Relaxed structures: Tl2HgSe2

In Tl2HgSe2, a fraction x of the Hg atoms was replaced by Cd. Every composition used one cell of 10 atoms with 2 of these sites, and the atoms and the lattice relaxed.

Tl2HgSe2 (Pbam), relaxed in N12 (VASP):
{"group": "Pbam", "cell": {"a": 6.508, "b": 11.574, "c": 4.269}, "sites": [["Hg", "2b", 0, 0, 0.5], ["Se", "4h", 0.2339, 0.1669, 0.5], ["Tl", "4g", 0.0876, 0.3582, 0]]}

Tl2HgSe2 (Pbam), relaxed in HSE06 (VASP):
{"group": "Pbam", "cell": {"a": 6.669, "b": 11.743, "c": 4.284}, "sites": [["Hg", "2b", 0, 0, 0.5], ["Se", "4h", 0.2207, 0.1672, 0.5], ["Tl", "4g", 0.0665, 0.3557, 0]]}

Tl2HgSe2 (Pbam), relaxed in LDA (SIESTA):
{"group": "Pbam", "cell": {"a": 5.926, "b": 11.107, "c": 4.104}, "sites": [["Hg", "2b", 0, 0, 0.5], ["Se", "4h", 0.2135, 0.6679, 0.5], ["Tl", "4g", 0.1611, 0.3699, 0]]}

Tl4CdHgSe4 (P2/m), relaxed in N12 (VASP):
{"group": "P2/m", "cell": {"a": 6.477, "b": 4.234, "c": 11.591, "beta": 90.82}, "sites": [["Cd", "1b", 0, 0.5, 0], ["Hg", "1h", 0.5, 0.5, 0.5], ["Se", "2n", 0.2348, 0.5, 0.8355], ["Se", "2n", 0.2631, 0.5, 0.332], ["Tl", "2m", 0.0903, 0, 0.642], ["Tl", "2m", 0.4102, 0, 0.1409]]}

Tl4CdHgSe4 (P2/m), relaxed in HSE06 (VASP):
{"group": "P2/m", "cell": {"a": 6.652, "b": 4.26, "c": 11.734, "beta": 90.68}, "sites": [["Cd", "1b", 0, 0.5, 0], ["Hg", "1h", 0.5, 0.5, 0.5], ["Se", "2n", 0.2235, 0.5, 0.8344], ["Se", "2n", 0.276, 0.5, 0.3322], ["Tl", "2m", 0.0696, 0, 0.6442], ["Tl", "2m", 0.4317, 0, 0.1438]]}

Tl4CdHgSe4 (P2/m), relaxed in LDA (SIESTA):
{"group": "P2/m", "cell": {"a": 5.953, "b": 4.037, "c": 11.138, "beta": 90.46}, "sites": [["Cd", "1b", 0, 0.5, 0], ["Hg", "1h", 0.5, 0.5, 0.5], ["Se", "2n", 0.2097, 0.5, 0.333], ["Se", "2n", 0.2858, 0.5, 0.8337], ["Tl", "2m", 0.1647, 0, 0.6305], ["Tl", "2m", 0.3416, 0, 0.1324]]}

Tl2CdSe2 (Pbam), relaxed in PBEsol (VASP) (doubtful: two programs disagree under PBEsol):
{"group": "Pbam", "cell": {"a": 6.07, "b": 11.396, "c": 4.07}, "sites": [["Cd", "2b", 0, 0, 0.5], ["Se", "4h", 0.2329, 0.6667, 0.5], ["Tl", "4g", 0.134, 0.3649, 0]]}

Tl2CdSe2 (Pbam), relaxed in HSE06 (VASP):
{"group": "Pbam", "cell": {"a": 6.634, "b": 11.731, "c": 4.235}, "sites": [["Cd", "2b", 0, 0, 0.5], ["Se", "4h", 0.2265, 0.1662, 0.5], ["Tl", "4g", 0.0709, 0.3563, 0]]}
